Relaxed structures from a DFT study of an O vacancy near the interface of amorphous HfO2 on amorphous Al2O3

They can include metastable forms and reference structures, such as a clean host or a free molecule. Learned potentials proposed many of the starting structures, and made any amorphous part.

A reaction's end (Al52H2Hf40O157), relaxed in HSE06:
251
Lattice="11 0 0 0 11 0 0 0 23.3476" pbc="T T T"
Al 3.316 7.161 0.011
O 0.769 4.519 0.164
Hf 0.06 6.552 0.239
Hf 4.715 2.311 0.438
Hf 1.199 9.493 0.352
O 9.688 3.073 0.525
O 3.768 5.459 0.533
O 2.423 0.167 0.554
O 7.147 7.275 0.621
Hf 8.184 1.838 0.805
Hf 4.535 9.992 0.961
Hf 8.096 8.946 1.099
O 1.763 7.594 1.159
O 10.086 8.232 1.172
O 4.431 7.828 1.325
O 8.604 10.982 1.495
O 7.477 4.998 1.581
O 1.006 1.937 1.698
O 6.332 9.827 1.805
Hf 5.355 5.824 1.853
O 4.411 1.179 2.017
O 5.08 3.768 1.957
O 10.2 5.651 2.031
Hf 0.087 3.772 2.153
O 0.932 9.804 2.385
O 7.073 1.763 2.623
O 3.478 9.944 2.649
Hf 2.365 0.718 2.766
Hf 2.909 8.011 3.049
O 1.647 4.4 3.063
Hf 10.691 8.283 3.175
O 8.452 9.016 3.182
Hf 8.437 5.26 3.311
O 3.918 6.294 3.331
Hf 7.396 10.89 3.369
O 9.547 3.489 3.538
O 6.615 6.462 3.514
Hf 5.277 2.639 3.659
O 1.222 7.139 3.697
O 3.464 1.841 4.141
O 9.425 6.941 4.222
O 7.093 3.976 4.34
O 1.252 0.842 4.449
O 8.969 0.561 4.493
O 4.494 4.243 4.594
Hf 2.573 5.194 4.608
Hf 7.473 7.929 4.752
O 6.402 9.752 4.768
O 3.214 8.526 4.943
Hf 8.387 2.508 5.046
O 10.773 9.129 4.994
O 6.448 1.568 5.14
Hf 10.763 0.09 5.491
O 1.874 3.544 5.591
Hf 5.699 5.566 5.604
O 7.732 6.048 5.797
O 5.748 7.586 5.853
Hf 4.62 9.274 6.028
O 4.146 0.242 6.054
Hf 2.611 1.645 6.096
O 1.291 6.074 6.076
O 10.272 2.078 6.199
O 10.02 5.104 6.199
Hf 10.454 7.18 6.167
O 8.595 8.557 6.278
O 3.792 5.852 6.476
O 1.395 0.026 6.844
O 4.294 2.778 6.925
O 8.101 3.172 6.913
Hf 0.617 4.144 7.041
Hf 5.63 1.216 7.145
O 0.843 8.192 7.39
O 9.889 10.62 7.423
O 7.72 0.816 7.484
O 6.237 4.995 7.491
Hf 8.353 5.093 7.512
Hf 7.907 9.834 7.59
Hf 2.535 6.957 7.672
O 5.862 10.121 7.678
O 3.662 8.713 7.84
O 1.57 2.449 7.854
O 9.507 6.853 7.977
Hf 9.4 1.796 8.088
O 1.474 5.349 8.432
Hf 0.654 9.966 8.385
O 10.017 3.844 8.474
Hf 4.801 4.024 8.526
O 3.805 0.791 8.628
O 5.922 2.322 8.846
O 4.075 5.922 9.265
O 10.982 0.814 9.384
O 8.372 9.267 9.386
Hf 4.263 9.97 9.425
Hf 2.2 1.664 9.626
O 3.184 3.525 9.702
O 8.134 5.428 9.676
O 2.116 10.355 9.772
Hf 9.48 7.421 9.919
O 8.849 2.165 10.003
O 2.231 7.328 9.961
O 5.753 8.492 9.989
O 10.989 8.72 9.977
Hf 2.189 5.243 10.308
O 5.841 0.008 10.417
O 5.726 4.065 10.495
O 0.805 3.785 10.589
Hf 9.645 3.992 10.567
Hf 4.487 7.171 10.844
Hf 5.594 1.98 10.855
Al 6.97 5.124 11.04
O 10.46 6.02 11.022
Hf 7.198 9.622 11.08
O 3.718 1.519 11.238
Hf 10.192 0.81 11.322
O 3.635 8.986 11.251
Hf 1.533 8.899 11.432
O 8.358 7.884 11.494
O 1.286 1.438 11.601
O 8.266 0.231 11.774
O 6.201 6.485 11.87
O 8.192 4.392 12.033
O 3.22 5.964 11.999
O 10.172 2.693 12.097
O 10.987 10.113 12.147
Al 0.88 3.16 12.261
Al 2.754 1.191 12.73
O 6.49 2.032 12.659
H 4.832 3.893 12.751
Al 10.708 6.238 12.805
O 1.086 7.42 12.816
H 4.151 3.63 12.916
Al 7.468 7.298 12.984
O 6.788 9.065 12.987
O 0.645 4.756 13.121
O 2.13 10.444 13.226
Al 8.112 1.316 13.327
O 2.229 2.877 13.388
O 9.013 6.332 13.549
O 4.251 0.626 13.637
Al 2.822 6.564 13.649
O 9.835 0.761 13.663
Al 8.053 4.507 13.947
Al 0.339 10.69 13.908
O 3.537 8.186 14.008
Al 5.635 1.535 14.168
O 8.603 2.817 14.266
Al 3.587 10.012 14.279
O 4.49 5.879 14.421
O 7.019 0.439 14.503
Al 1.526 4.069 14.716
O 6.76 7.33 14.745
Al 6.833 9.672 14.668
O 0.85 1.2 14.915
Al 10.193 2.139 14.921
Al 5.65 4.636 14.953
Al 4.907 7.529 15.034
O 2.029 5.803 15.074
O 10.822 9.644 15.225
O 5.279 2.814 15.332
O 5.171 9.493 15.3
O 10.848 3.79 15.38
O 8.235 9.166 15.619
O 3.069 10.818 15.781
O 8.461 5.249 15.884
Al 8.235 7.263 15.894
O 2.419 3.177 16.006
Al 2.185 1.344 16.057
O 10.018 7.09 16.203
O 9.609 1.202 16.305
Al 9.318 10.401 16.36
Al 10.253 5.178 16.455
Al 0.074 8.462 16.511
O 4.312 7.322 16.69
Al 2.314 6.26 16.815
O 5.847 4.854 16.883
Al 4.354 10.354 17.004
Al 5.523 2.466 17.105
O 1.644 7.926 17.151
O 5.305 0.783 17.299
Al 7.605 4.675 17.34
O 0.762 5.499 17.338
O 7.275 2.861 17.374
O 7.357 7.194 17.492
Al 8.505 1.642 17.572
O 10.369 9.71 17.64
O 8.02 10.962 17.629
O 2.481 1.543 17.765
Al 2.567 3.384 17.789
Al 5.62 7.642 17.815
O 3.195 5.186 17.933
O 9.676 4.38 17.998
O 5.523 9.365 18.017
O 2.976 10.081 18.209
O 4.409 3.172 18.416
Al 4.909 4.993 18.433
Al 2.134 8.665 18.684
Al 6.87 10.257 18.712
O 1.219 3.537 18.975
Al 0.201 5.015 19.013
O 9.141 2.043 19.137
O 7.657 5.137 19.072
O 5.34 6.593 19.177
Al 10.712 10.383 19.243
Al 2.697 0.512 19.261
Al 8.002 6.987 19.277
O 9.709 6.949 19.545
O 7.613 8.867 19.531
O 0.873 0.637 19.586
Al 8.858 3.844 19.585
O 0.703 8.997 19.681
O 3.07 7.922 19.948
O 1.116 6.256 19.959
O 6.713 0.434 20.11
Al 1.032 2.309 20.225
O 2.782 1.987 20.31
O 5.38 4.444 20.262
Al 4.002 3.22 20.371
O 9.463 10.778 20.397
Al 8.28 1.284 20.534
Al 0.017 7.568 20.458
O 3.803 10.643 20.545
O 10.303 4.211 20.568
Al 2.696 6.309 20.768
O 7.866 3.052 20.867
Al 5.728 6.097 20.979
O 7.268 6.985 21.026
O 3.01 4.539 21.125
Al 3.991 8.893 21.148
Al 7.248 8.723 21.24
Al 5.294 0.323 21.265
O 5.088 2.263 21.427
Al 6.407 3.503 21.635
O 5.667 9.385 21.591
O 4.331 6.976 21.718
O 0.51 2.411 21.937
Al 9.558 10.63 22.138
O 0.089 8.09 22.179
O 8.496 1.016 22.315
Al 10.394 3.866 22.362
O 6.392 5.105 22.416
O 1.949 6.345 22.421
O 8.403 9.317 22.451
O 9.454 5.538 22.738
O 3.122 8.975 22.786
Al 2.523 4.573 22.895
O 0.08 10.946 22.916
O 5.177 0.42 23.044
O 2.843 2.816 23.249
Al 1.373 1.566 23.307
O 6.646 2.737 23.301
Al 7.779 5.748 23.315

A reaction's end (Al52H2Hf40O157), relaxed in HSE06:
251
Lattice="11 0 0 0 11 0 0 0 23.3476" pbc="T T T"
Al 3.311 7.164 0
O 0.763 4.522 0.157
Hf 0.056 6.556 0.235
Hf 1.194 9.496 0.344
Hf 4.713 2.325 0.434
O 2.418 0.171 0.545
O 9.684 3.084 0.521
O 3.769 5.462 0.52
O 7.137 7.255 0.647
Hf 8.181 1.847 0.8
Hf 4.53 9.993 0.945
Hf 8.083 8.943 1.077
O 1.758 7.596 1.153
O 10.077 8.237 1.163
O 4.426 7.832 1.312
O 8.596 10.982 1.482
O 7.48 4.981 1.591
O 1.001 1.941 1.689
Hf 5.357 5.836 1.846
O 6.326 9.825 1.792
O 4.404 1.194 2.014
O 5.08 3.778 1.952
O 10.196 5.656 2.029
Hf 0.082 3.776 2.147
O 0.93 9.806 2.378
O 7.069 1.764 2.619
O 3.477 9.949 2.638
Hf 2.364 0.724 2.756
Hf 2.903 8.018 3.04
O 1.645 4.404 3.054
Hf 10.684 8.286 3.165
O 8.447 9.014 3.167
Hf 8.436 5.26 3.32
O 3.915 6.302 3.319
Hf 7.397 10.887 3.351
O 9.546 3.49 3.539
O 6.611 6.461 3.514
Hf 5.276 2.643 3.652
O 1.218 7.145 3.689
O 3.462 1.847 4.137
O 9.427 6.946 4.219
O 7.09 3.975 4.341
O 1.25 0.846 4.44
O 8.966 0.559 4.485
O 4.493 4.25 4.585
Hf 2.573 5.199 4.597
Hf 7.475 7.933 4.744
O 6.399 9.754 4.753
O 3.216 8.528 4.935
Hf 8.384 2.505 5.044
O 10.771 9.132 4.987
O 6.444 1.574 5.141
Hf 10.762 0.093 5.482
O 1.874 3.551 5.583
Hf 5.704 5.569 5.594
O 7.74 6.044 5.785
O 5.752 7.588 5.848
Hf 4.624 9.279 6.014
O 4.146 0.247 6.051
Hf 2.612 1.652 6.085
O 1.298 6.083 6.068
O 10.268 2.075 6.193
O 10.027 5.112 6.2
Hf 10.458 7.185 6.162
O 8.594 8.559 6.273
O 3.798 5.848 6.476
O 1.399 0.03 6.833
O 4.296 2.786 6.918
O 8.107 3.177 6.91
Hf 0.625 4.151 7.038
Hf 5.631 1.224 7.14
O 0.845 8.195 7.386
O 9.893 10.62 7.418
O 7.723 0.818 7.482
O 6.248 5.011 7.487
Hf 8.358 5.096 7.51
Hf 7.912 9.836 7.588
Hf 2.545 6.961 7.664
O 5.867 10.121 7.669
O 1.572 2.45 7.845
O 3.668 8.717 7.829
O 9.505 6.857 7.978
Hf 9.404 1.798 8.085
O 1.473 5.363 8.426
Hf 0.664 9.973 8.374
O 10.025 3.846 8.47
Hf 4.806 4.041 8.512
O 3.826 0.796 8.627
O 5.938 2.348 8.828
O 4.078 5.937 9.257
O 10.985 0.812 9.378
O 8.374 9.26 9.383
Hf 4.284 9.968 9.412
Hf 2.219 1.672 9.618
O 3.185 3.539 9.673
O 8.143 5.41 9.692
O 2.131 10.358 9.762
Hf 9.493 7.433 9.915
O 8.848 2.176 9.998
O 2.236 7.336 9.964
O 5.769 8.483 9.987
O 10.996 8.734 9.976
Hf 2.195 5.247 10.301
O 5.86 0.011 10.402
O 5.718 4.082 10.503
O 0.809 3.783 10.579
Hf 9.654 3.99 10.558
Hf 5.611 2 10.832
Hf 4.502 7.167 10.846
O 10.488 6.032 11.004
Al 6.98 5.111 11.064
Hf 7.208 9.631 11.079
O 3.729 1.557 11.222
O 3.657 8.991 11.239
Hf 10.218 0.795 11.318
Hf 1.561 8.911 11.416
O 8.387 7.893 11.511
O 1.305 1.434 11.586
O 8.315 0.195 11.771
O 6.222 6.482 11.888
O 3.232 5.949 11.985
O 10.175 2.684 12.089
O 8.222 4.425 12.074
Al 0.883 3.151 12.248
O 0.02 10.111 12.158
O 6.597 2.04 12.561
Al 2.784 1.212 12.722
Al 10.754 6.253 12.774
O 1.123 7.425 12.81
Al 7.477 7.323 12.974
O 6.794 9.078 12.994
O 0.639 4.755 13.102
O 2.159 10.451 13.249
Al 8.128 1.327 13.316
O 2.194 2.861 13.4
O 4.291 0.638 13.591
H 4.823 3.365 13.574
O 9.069 6.31 13.553
Al 2.821 6.564 13.627
O 9.856 0.762 13.675
Al 0.362 10.678 13.924
Al 8.338 4.55 13.966
O 3.594 8.172 13.964
Al 5.576 1.746 14.064
H 6.692 4.623 14.164
O 8.635 2.825 14.276
Al 3.653 10.026 14.261
O 4.451 5.822 14.414
O 6.975 0.533 14.471
Al 6.814 9.788 14.636
Al 1.526 4.077 14.695
O 6.782 7.229 14.696
Al 10.221 2.117 14.933
O 0.868 1.173 14.957
Al 5.242 4.347 14.99
Al 4.937 7.468 14.994
O 2.01 5.815 15.054
O 10.808 9.619 15.221
O 5.198 9.469 15.297
O 10.852 3.792 15.367
O 5.319 2.597 15.624
O 8.191 9.19 15.589
O 8.455 5.167 15.824
O 3.175 10.866 15.778
Al 8.2 7.302 15.871
Al 2.238 1.361 16.039
O 2.454 3.202 15.986
O 9.967 7.076 16.214
O 9.626 1.2 16.318
Al 9.29 10.402 16.369
Al 10.255 5.174 16.464
Al 0.047 8.444 16.516
O 4.252 7.269 16.634
O 5.789 4.846 16.834
Al 2.349 6.269 16.794
O 1.623 7.92 17.149
Al 4.331 10.297 17.051
Al 5.577 2.287 17.331
Al 7.531 4.686 17.289
O 0.78 5.501 17.32
O 7.316 7.153 17.438
O 7.287 2.855 17.491
Al 8.554 1.65 17.602
O 10.338 9.693 17.637
O 8.001 10.988 17.617
O 5.387 0.607 17.68
O 2.548 1.55 17.747
Al 2.58 3.384 17.781
Al 5.569 7.563 17.769
O 3.202 5.152 17.918
O 9.703 4.389 18
O 5.452 9.255 17.997
O 2.918 10.076 18.198
Al 4.912 4.948 18.436
O 4.426 3.137 18.472
Al 6.71 10.354 18.627
Al 2.097 8.655 18.688
O 1.225 3.518 18.957
Al 0.22 4.996 18.995
O 7.643 5.155 19.02
O 9.201 2.04 19.162
O 5.306 6.555 19.152
Al 7.963 7.035 19.24
Al 10.692 10.379 19.236
Al 2.694 0.511 19.258
O 0.863 0.638 19.541
O 9.661 7.017 19.535
O 7.529 8.925 19.45
Al 8.845 3.861 19.558
O 0.684 9.001 19.689
O 1.089 6.263 19.948
O 3.055 7.921 19.939
O 6.712 0.443 20.142
Al 1.006 2.297 20.212
O 2.758 1.977 20.322
O 5.368 4.444 20.282
Al 3.977 3.216 20.399
O 9.459 10.77 20.402
Al 8.283 1.284 20.532
Al 10.984 7.573 20.455
O 3.804 10.643 20.526
O 10.295 4.224 20.556
O 7.846 3.056 20.829
Al 2.676 6.314 20.761
Al 5.724 6.108 20.968
O 7.233 7.035 20.974
O 2.983 4.543 21.117
Al 3.984 8.893 21.137
Al 7.228 8.782 21.166
Al 5.287 0.327 21.273
O 5.07 2.271 21.447
Al 6.403 3.513 21.626
O 5.646 9.397 21.607
O 4.32 6.98 21.705
O 0.496 2.411 21.927
Al 9.548 10.631 22.14
O 0.078 8.091 22.177
O 8.509 1.034 22.313
Al 10.389 3.871 22.351
O 6.416 5.123 22.399
O 1.94 6.351 22.415
O 8.375 9.325 22.43
O 9.45 5.543 22.734
O 3.111 8.978 22.774
Al 2.514 4.579 22.891
O 0.075 10.947 22.911
O 5.175 0.432 23.05
O 2.837 2.822 23.242
Al 1.368 1.57 23.297
O 6.648 2.751 23.293
Al 7.786 5.736 23.335

A reaction's end (Al52Hf40O157), relaxed in HSE06:
249
Lattice="11 0 0 0 11 0 0 0 23.3476" pbc="T T T"
Al 3.319 7.167 0.011
O 0.768 4.524 0.149
Hf 0.054 6.558 0.238
Hf 1.2 9.512 0.34
Hf 4.706 2.295 0.435
O 2.416 0.18 0.525
O 9.684 3.071 0.506
O 3.766 5.459 0.523
O 7.153 7.279 0.581
Hf 8.177 1.84 0.798
Hf 4.527 9.996 0.965
Hf 8.083 8.949 1.083
O 1.754 7.615 1.151
O 10.069 8.232 1.152
O 4.431 7.823 1.328
O 8.601 10.988 1.474
O 7.463 4.994 1.569
O 1.008 1.951 1.682
O 6.327 9.829 1.792
Hf 5.344 5.809 1.861
O 4.402 1.146 1.998
O 5.061 3.751 1.96
O 10.183 5.639 2.003
Hf 0.08 3.78 2.151
O 0.877 9.869 2.345
O 7.057 1.757 2.61
O 3.426 9.931 2.622
Hf 2.353 0.724 2.755
O 1.629 4.417 3.075
Hf 2.898 7.994 3.055
Hf 10.661 8.351 3.154
O 8.447 9.032 3.164
Hf 8.43 5.265 3.305
O 3.897 6.271 3.321
Hf 7.397 10.891 3.366
O 9.543 3.489 3.524
O 6.605 6.463 3.488
Hf 5.293 2.63 3.671
O 1.179 7.203 3.69
O 3.486 1.821 4.139
O 9.415 6.957 4.184
O 7.096 3.971 4.33
O 1.265 0.853 4.45
O 8.966 0.572 4.487
O 4.515 4.227 4.62
Hf 2.606 5.157 4.626
Hf 7.461 7.928 4.736
O 6.365 9.75 4.722
O 3.231 8.548 4.928
O 10.759 9.161 4.982
Hf 8.388 2.518 5.055
O 6.454 1.57 5.161
Hf 10.766 0.11 5.492
O 1.905 3.515 5.59
Hf 5.71 5.555 5.654
O 7.735 6.053 5.773
O 5.756 7.586 5.858
O 1.309 6.055 6.048
Hf 4.639 9.28 6.021
O 4.175 0.263 6.096
Hf 2.623 1.625 6.102
Hf 10.502 7.179 6.098
O 10.278 2.083 6.194
O 10.044 5.088 6.153
O 8.572 8.606 6.228
O 3.799 5.885 6.453
O 1.402 0.018 6.837
O 8.101 3.172 6.917
O 4.335 2.805 7.019
Hf 0.625 4.12 7.027
Hf 5.643 1.235 7.203
O 0.893 8.205 7.324
O 9.891 10.625 7.412
O 7.719 0.819 7.532
O 6.258 4.995 7.527
Hf 8.411 5.108 7.499
Hf 7.919 9.832 7.592
Hf 2.529 6.956 7.657
O 5.878 10.108 7.687
O 1.589 2.415 7.842
O 3.691 8.688 7.833
O 9.567 6.925 7.872
Hf 9.416 1.802 8.095
O 10.055 3.808 8.442
O 1.507 5.318 8.396
Hf 0.628 9.937 8.374
Hf 4.869 4.023 8.644
O 3.867 0.774 8.683
O 5.99 2.352 8.948
O 4.118 5.888 9.313
O 10.977 0.806 9.381
O 8.375 9.24 9.385
Hf 4.273 9.909 9.425
Hf 2.207 1.642 9.618
O 8.359 5.477 9.551
O 3.166 3.501 9.689
O 2.112 10.331 9.749
O 2.202 7.294 9.914
Hf 9.409 7.33 9.879
O 10.975 8.679 9.929
O 8.862 2.183 10.011
O 5.786 8.445 10.03
Hf 2.182 5.228 10.289
O 5.83 10.931 10.447
Hf 9.547 4.063 10.545
O 0.754 3.825 10.579
O 5.58 3.975 10.819
Hf 5.575 1.886 10.889
Hf 4.545 7.116 10.879
O 10.471 6.046 11.043
Hf 7.235 9.602 11.085
O 3.62 8.927 11.225
Hf 10.177 0.86 11.309
O 3.692 1.486 11.256
Hf 1.506 8.88 11.355
O 8.344 7.858 11.498
O 1.26 1.464 11.587
O 8.224 0.283 11.776
O 3.202 5.944 12.002
O 10.141 2.723 12.129
O 8.162 4.414 12.101
O 6.12 6.459 12.063
O 10.968 10.122 12.109
Al 0.851 3.192 12.238
Al 6.43 4.698 12.156
Al 2.719 1.213 12.738
O 6.447 2.114 12.71
Al 10.739 6.265 12.791
O 1.109 7.44 12.829
Al 7.479 7.301 12.98
O 6.825 9.066 13.011
O 0.642 4.779 13.128
O 2.116 10.455 13.205
Al 8.104 1.349 13.328
O 2.221 2.904 13.361
O 9.059 6.329 13.573
Al 2.757 6.594 13.622
O 4.226 0.647 13.664
O 9.813 0.755 13.672
Al 0.325 10.674 13.871
Al 8.295 4.558 13.986
O 3.53 8.185 14.001
Al 5.611 1.538 14.203
O 8.592 2.824 14.31
Al 3.557 10.008 14.258
O 4.452 5.867 14.427
O 7.012 0.468 14.5
Al 1.533 4.071 14.686
O 6.763 7.263 14.748
Al 6.826 9.713 14.662
O 0.851 1.192 14.888
Al 10.205 2.123 14.912
Al 5.596 4.656 14.964
Al 4.9 7.528 15.014
O 2.002 5.814 15.071
O 10.804 9.633 15.207
O 5.293 2.874 15.307
O 5.171 9.49 15.278
O 10.837 3.796 15.353
O 8.214 9.172 15.614
O 8.423 5.2 15.804
O 3.027 10.771 15.773
Al 8.213 7.298 15.889
Al 2.18 1.323 16.041
O 2.406 3.167 15.987
O 9.986 7.073 16.2
O 9.626 1.201 16.309
Al 9.322 10.404 16.342
Al 10.249 5.172 16.432
Al 0.058 8.451 16.498
O 4.331 7.344 16.68
O 5.873 4.872 16.845
Al 2.28 6.25 16.806
Al 4.351 10.333 16.969
O 5.263 0.798 17.145
Al 5.512 2.474 17.081
O 1.631 7.921 17.14
Al 7.635 4.655 17.334
O 0.729 5.503 17.341
O 7.261 2.851 17.36
O 7.373 7.182 17.488
Al 8.503 1.643 17.559
O 10.356 9.699 17.626
O 8.016 10.964 17.609
O 2.469 1.536 17.748
Al 2.55 3.376 17.773
Al 5.632 7.653 17.806
O 9.602 4.378 17.938
O 3.19 5.18 17.895
O 5.553 9.384 18.006
O 2.989 10.073 18.201
O 4.411 3.176 18.381
Al 4.908 4.999 18.404
Al 2.134 8.662 18.672
Al 6.919 10.226 18.722
O 1.182 3.544 18.944
Al 0.169 5.043 19.021
O 9.136 2.047 19.123
O 7.635 5.126 19.067
Al 2.694 0.508 19.248
O 5.336 6.594 19.155
Al 10.707 10.379 19.23
Al 8.022 6.961 19.27
O 9.742 6.874 19.508
O 7.67 8.845 19.524
O 0.87 0.632 19.571
Al 8.835 3.835 19.577
O 0.691 8.986 19.659
O 3.069 7.928 19.94
O 1.133 6.254 19.953
O 6.714 0.43 20.08
Al 1.021 2.313 20.198
O 5.367 4.444 20.239
O 2.773 2.002 20.27
Al 3.996 3.227 20.363
Al 0.022 7.555 20.447
O 9.457 10.783 20.38
Al 8.274 1.284 20.523
O 10.282 4.218 20.542
O 3.792 10.652 20.536
Al 2.705 6.316 20.772
O 7.85 3.044 20.852
Al 5.729 6.091 20.961
O 7.275 6.973 21
O 3.005 4.542 21.117
Al 3.991 8.897 21.137
Al 5.294 0.318 21.246
Al 7.258 8.706 21.23
O 5.082 2.256 21.404
O 5.677 9.382 21.531
Al 6.397 3.496 21.628
O 4.336 6.975 21.704
O 0.506 2.424 21.912
Al 9.551 10.636 22.125
O 0.074 8.083 22.157
O 8.487 1.018 22.3
Al 10.389 3.875 22.352
O 6.397 5.1 22.392
O 1.953 6.356 22.418
O 8.4 9.321 22.434
O 9.451 5.536 22.719
O 3.137 8.978 22.778
Al 2.521 4.578 22.888
O 0.079 10.952 22.884
O 5.175 0.406 23.023
O 2.844 2.819 23.23
Al 1.368 1.579 23.289
O 6.631 2.731 23.291
Al 7.777 5.74 23.308
